Relaxed structures: P-3m1 La2O3(0001) on R-3m SrCN2(11-20)

8 cells of La2O3(0001) on 3 of SrCN2(11-20), with [1-100] along [2-201]; the film is strained by +0.1% and −3.1% in the plane and +2.1% along its normal. The learned potential PET-MAD placed the film on the substrate, for up to three pairs of terminations. DFT then relaxed up to 6 Å on each side of the interface, with the rest of the substrate held and the rest of the film rigid, and the same atoms of each slab alone.

The interface (30 C, 48 La, 60 N, 72 O and 30 Sr atoms), relaxed in r2SCAN+rVV10:
240
Lattice="2.71 6.2362 0 -13.889 6.2362 0 0 0 50.4" pbc="T T F"
N -12.117 5.555 6.929
N -6.584 5.555 6.929
N -1.051 5.555 6.929
C -11.104 6.248 6.9
C -5.571 6.248 6.9
C -0.038 6.248 6.9
N -10.09 6.94 6.908
N -4.557 6.94 6.908
N 0.976 6.94 6.908
Sr -6.918 3.13 6.989
Sr -1.385 3.13 6.989
Sr -9.742 9.366 6.989
Sr -13.878 6.241 8.71
Sr -8.345 6.241 8.71
Sr -2.812 6.241 8.71
N -5.279 2.61 8.822
N 0.255 2.61 8.822
C -4.164 3.121 8.817
N -3.05 3.634 8.8
N -8.101 8.847 8.822
C -12.52 9.357 8.817
C -6.987 9.357 8.817
N -11.406 9.87 8.8
N -5.874 9.87 8.8
Sr -6.942 3.118 10.81
Sr -1.409 3.118 10.81
N -12.242 5.734 10.769
N -6.709 5.734 10.769
N -1.176 5.734 10.769
C -11.12 6.236 10.758
C -5.587 6.236 10.758
C -0.054 6.236 10.758
N -9.997 6.739 10.757
N -4.464 6.739 10.757
N 1.069 6.739 10.757
Sr -9.765 9.355 10.81
Sr 0 0 12.762
N -5.301 2.61 12.762
N 0.232 2.61 12.762
C -4.178 3.118 12.762
C 1.355 3.118 12.762
N -3.055 3.626 12.762
Sr -8.356 6.236 12.762
Sr -2.823 6.236 12.762
N -8.124 8.846 12.762
C -7.001 9.354 12.762
N -11.411 9.863 12.762
N -5.878 9.862 12.762
Sr -6.945 3.118 14.738
Sr -1.412 3.118 14.738
N -12.245 5.728 14.738
N -6.712 5.728 14.738
N -1.179 5.728 14.738
C -11.123 6.236 14.738
C -5.59 6.236 14.738
C -0.056 6.236 14.738
N -10 6.744 14.738
N -4.467 6.744 14.738
N 1.066 6.744 14.738
Sr -9.768 9.354 14.738
Sr 0 0 16.714
N -5.301 2.61 16.714
N 0.232 2.61 16.714
C -4.178 3.118 16.714
C 1.355 3.118 16.714
N -3.055 3.626 16.714
Sr -8.356 6.236 16.714
Sr -2.823 6.236 16.714
N -8.124 8.846 16.714
C -7.001 9.354 16.714
N -11.411 9.863 16.714
N -5.878 9.862 16.714
Sr -6.945 3.118 18.69
Sr -1.412 3.118 18.69
N -12.245 5.728 18.69
N -6.712 5.728 18.69
N -1.179 5.728 18.69
C -11.123 6.236 18.69
C -5.59 6.236 18.69
C -0.056 6.236 18.69
N -10 6.744 18.69
N -4.467 6.744 18.69
N 1.066 6.744 18.69
Sr -9.768 9.354 18.69
C 1.342 3.169 20.642
Sr -8.34 6.211 20.646
Sr -13.831 6.284 20.598
N -11.428 9.914 20.607
N -5.321 2.583 20.74
N 0.227 2.653 20.682
C -4.192 3.079 20.738
N -3.07 3.586 20.738
Sr -2.924 6.199 20.657
N -8.122 8.836 20.724
C -6.993 9.332 20.737
N -5.864 9.826 20.738
C -0.098 6.286 22.33
N 0.976 6.877 22.309
N -1.162 5.682 22.414
N -10.226 6.585 22.389
C -11.318 6.047 22.563
Sr -9.924 9.151 22.627
Sr -1.368 3.131 22.735
N -6.705 5.829 22.673
C -5.576 6.321 22.736
N -9.701 11.745 22.722
Sr -6.889 3.207 22.79
N -4.443 6.806 22.772
N -12.176 9.324 24.017
Sr 2.137 5.571 24.217
Sr -8.682 6.135 24.435
Sr -2.389 6.719 24.439
C 0.831 2.343 24.451
N -6.138 9.809 24.525
N -4.726 3.076 24.571
C -7.229 9.234 24.589
C -3.651 3.65 24.736
N -8.32 8.678 24.696
N -0.065 1.665 24.939
N -2.564 4.209 24.923
O -0.512 6.481 26.237
O -10.389 6.912 26.298
O -3.882 7.656 26.317
O -7.239 5.624 26.377
O -10.975 11.118 26.391
La -11.672 8.934 26.978
La -5.141 9.639 27.048
La -4.999 5.855 27.197
La -8.756 11.353 27.294
La -1.01 0.572 27.417
La -4.449 2.022 27.437
La -1.308 4.543 27.369
La -8.372 7.428 27.533
O 0.045 2.69 27.702
O -3.563 4.165 27.736
O -7.338 9.539 27.651
O -10.01 9.095 28.634
O -6.153 3.596 28.677
O -6.029 7.264 28.734
O 0.831 5.112 28.808
O -2.428 6.464 28.818
O -12.609 6.568 28.756
O -2.409 1.936 28.914
O -9.232 5.693 28.934
La -0.16 2.458 30.31
La -3.614 4.004 30.327
La -7.455 9.528 30.329
La -7.117 5.562 30.381
La -0.501 6.427 30.423
La -10.606 7.137 30.39
La -4.011 7.887 30.365
La -10.996 11.043 30.355
O -1.426 4.27 30.953
O -4.872 5.812 31.04
O -8.326 7.498 31.006
O -11.881 8.999 31.047
O -8.745 11.266 31.04
O -0.939 0.45 31.115
O -4.55 2.056 31.094
O -5.308 9.738 31.051
O -0.164 2.462 32.856
O -3.636 4.021 32.856
O -7.109 5.58 32.856
O -0.545 6.359 32.856
O -10.581 7.139 32.856
O -4.018 7.919 32.856
O -7.49 9.478 32.856
O -10.962 11.037 32.856
La -1.421 4.308 33.538
La -4.893 5.867 33.538
La 1.671 6.647 33.538
La -8.365 7.426 33.538
La -1.802 8.206 33.538
La -11.837 8.985 33.538
La -5.274 9.765 33.538
La -8.746 11.324 33.538
O -2.34 2.209 35.071
O -5.812 3.768 35.071
O 0.751 4.548 35.071
O -9.284 5.327 35.071
O -2.721 6.107 35.071
O -12.756 6.886 35.071
O -6.193 7.666 35.071
O -9.665 9.225 35.071
La -0.169 2.455 36.601
La -3.641 4.014 36.601
La -7.114 5.573 36.601
La -0.55 6.353 36.601
La -10.586 7.132 36.601
La -4.022 7.912 36.601
La -7.495 9.471 36.601
La -10.967 11.03 36.601
O -1.427 4.299 37.283
O -4.9 5.858 37.283
O 1.664 6.638 37.283
O -8.372 7.417 37.283
O -1.809 8.197 37.283
O -11.844 8.976 37.283
O -5.281 9.756 37.283
O -8.753 11.315 37.283
O -0.176 2.449 39.049
O -3.648 4.008 39.049
O -7.12 5.567 39.049
O -0.557 6.346 39.049
O -10.593 7.126 39.049
O -4.029 7.905 39.049
O -7.502 9.465 39.049
O -10.974 11.024 39.049
La -1.437 4.292 39.746
La -4.91 5.851 39.746
La 1.654 6.63 39.746
La -8.382 7.41 39.746
La -1.818 8.189 39.746
La -11.854 8.969 39.746
La -5.291 9.748 39.746
La -8.763 11.307 39.746
O -2.369 2.183 41.273
O -5.841 3.742 41.273
O 0.723 4.521 41.273
O -9.313 5.301 41.273
O -2.75 6.08 41.273
O -12.785 6.86 41.273
O -6.222 7.639 41.273
O -9.694 9.199 41.273
La -0.236 2.385 42.834
La -3.709 3.944 42.834
La -7.181 5.503 42.834
La -0.618 6.283 42.834
La -10.653 7.062 42.834
La -4.09 7.842 42.834
La -7.562 9.401 42.834
La -11.034 10.96 42.834
O -1.497 4.226 43.496
O -4.97 5.785 43.496
O 1.594 6.565 43.496
O -8.442 7.344 43.496
O -1.878 8.124 43.496
O -11.914 8.903 43.496
O -5.351 9.683 43.496
O -8.823 11.242 43.496

The strained slab of P-3m1 La2O3(0001) alone (48 La and 72 O atoms), relaxed in r2SCAN+rVV10:
120
Lattice="2.71 6.2362 0 -13.889 6.2362 0 0 0 30.24" pbc="T T F"
O -0.087 2.523 6.722
O -3.559 4.082 6.73
O -7.031 5.641 6.727
O -0.467 6.42 6.728
O -10.503 7.199 6.726
O -3.94 7.979 6.726
O -7.413 9.539 6.729
O -10.884 11.098 6.733
La -0.965 0.47 7.374
La -4.439 2.026 7.376
La -7.91 3.586 7.374
La -1.346 4.365 7.374
La -11.382 5.145 7.376
La -4.819 5.925 7.375
La -8.292 7.483 7.375
La -11.765 9.041 7.375
O -2.297 2.232 8.916
O -5.775 3.79 8.918
O 0.788 4.567 8.919
O -9.244 5.352 8.917
O -2.681 6.132 8.917
O -12.716 6.916 8.916
O -6.153 7.688 8.918
O -9.627 9.244 8.919
La -0.142 2.462 10.44
La -3.614 4.02 10.44
La -7.087 5.579 10.44
La -0.523 6.358 10.44
La -10.559 7.14 10.44
La -3.995 7.918 10.44
La -7.468 9.476 10.44
La -10.941 11.035 10.44
O -1.403 4.304 11.126
O -4.874 5.862 11.125
O 1.689 6.641 11.125
O -8.346 7.422 11.127
O -1.783 8.202 11.125
O -11.819 8.982 11.127
O -5.256 9.761 11.126
O -8.729 11.32 11.124
O -0.153 2.451 12.914
O -3.626 4.01 12.914
O -7.098 5.569 12.914
O -0.534 6.348 12.914
O -10.57 7.128 12.914
O -4.007 7.907 12.914
O -7.479 9.466 12.914
O -10.951 11.025 12.914
La -1.41 4.297 13.596
La -4.882 5.856 13.596
La 1.681 6.636 13.596
La -8.354 7.415 13.596
La -1.791 8.195 13.596
La -11.827 8.974 13.596
La -5.263 9.754 13.596
La -8.736 11.313 13.596
O -2.329 2.198 15.129
O -5.801 3.757 15.129
O 0.762 4.537 15.129
O -9.273 5.316 15.129
O -2.71 6.096 15.129
O -12.746 6.875 15.129
O -6.182 7.655 15.129
O -9.655 9.214 15.129
La -0.158 2.444 16.659
La -3.63 4.003 16.659
La -7.103 5.562 16.659
La -0.539 6.341 16.659
La -10.575 7.121 16.659
La -4.011 7.901 16.659
La -7.484 9.46 16.659
La -10.956 11.019 16.659
O -1.417 4.288 17.342
O -4.889 5.847 17.342
O 1.675 6.626 17.342
O -8.361 7.406 17.342
O -1.798 8.185 17.342
O -11.833 8.965 17.342
O -5.27 9.744 17.342
O -8.742 11.303 17.342
O -0.165 2.438 19.108
O -3.637 3.997 19.108
O -7.11 5.556 19.108
O -0.546 6.335 19.108
O -10.582 7.115 19.108
O -4.019 7.894 19.108
O -7.491 9.453 19.108
O -10.963 11.012 19.108
La -1.427 4.281 19.804
La -4.899 5.84 19.804
La 1.665 6.619 19.804
La -8.371 7.399 19.804
La -1.808 8.178 19.804
La -11.843 8.958 19.804
La -5.28 9.737 19.804
La -8.752 11.296 19.804
O -2.358 2.172 21.331
O -5.83 3.731 21.331
O 0.733 4.51 21.331
O -9.302 5.29 21.331
O -2.739 6.069 21.331
O -12.774 6.849 21.331
O -6.211 7.628 21.331
O -9.683 9.187 21.331
La -0.226 2.374 22.892
La -3.698 3.933 22.892
La -7.17 5.492 22.892
La -0.607 6.271 22.892
La -10.642 7.051 22.892
La -4.079 7.83 22.892
La -7.551 9.389 22.892
La -11.024 10.948 22.892
O -1.486 4.215 23.554
O -4.959 5.774 23.554
O 1.605 6.554 23.554
O -8.431 7.333 23.554
O -1.868 8.113 23.554
O -11.903 8.892 23.554
O -5.34 9.672 23.554
O -8.812 11.231 23.554
